Relaxed surfaces of GaN2ThAc (P21/m)

Miller indices refer to the conventional cell with roughly a = 3.8 Å, b = 3.9 Å, c = 13.0 Å, beta = 84.0°. A slab's termination, or an adsorbate's site, needn't be the most stable one. Unless it was free, the lattice is the bulk crystal's, which may come from another functional.

A (001) slab (2 Ac, 2 Ga, 4 N and 2 Th atoms), relaxed in r2SCAN:
10
Lattice="3.7856 0 0 0 3.9054 0 0 0 25.7059" pbc="T T F"
Ac 3.609 2.929 7.895
N 1.734 0.976 8.308
N 3.546 2.929 10.334
Th 1.75 0.976 10.569
Ga 0.116 2.929 12.294
Ga 3.096 0.976 13.412
Th 1.462 2.929 15.137
N 3.451 0.976 15.372
N 1.478 2.929 17.397
Ac 3.388 0.976 17.811

A (001) slab with Ac4N4 beyond the crystal's formula (8 Ac, 4 Ga, 12 N and 4 Th atoms), relaxed in r2SCAN:
28
Lattice="3.9054 0 0 0 7.5711 0 0 0 31.893" pbc="T T F"
Ac 0.3 2.216 7.601
Ac 1.653 6.002 7.601
N 2.33 3.6 8.249
N 3.529 7.386 8.249
Ac 3.024 0.111 10.852
Ac 2.834 3.896 10.852
N 0.936 1.999 11.342
N 1.016 5.785 11.342
N 2.94 0.179 13.443
N 2.918 3.964 13.443
Th 0.963 1.988 13.59
Th 0.99 5.774 13.59
Ga 2.92 3.663 15.387
Ga 2.938 7.449 15.387
Ga 0.982 0.718 16.505
Ga 0.97 4.503 16.505
Th 2.948 2.398 18.302
Th 2.91 6.184 18.302
N 0.959 0.417 18.449
N 0.994 4.202 18.449
N 2.978 2.4 20.551
N 2.88 6.186 20.551
Ac 0.871 0.476 21.042
Ac 1.082 4.261 21.042
N 0.374 0.188 23.645
N 1.579 3.974 23.645
Ac 3.607 2.591 24.294
Ac 2.251 6.376 24.294
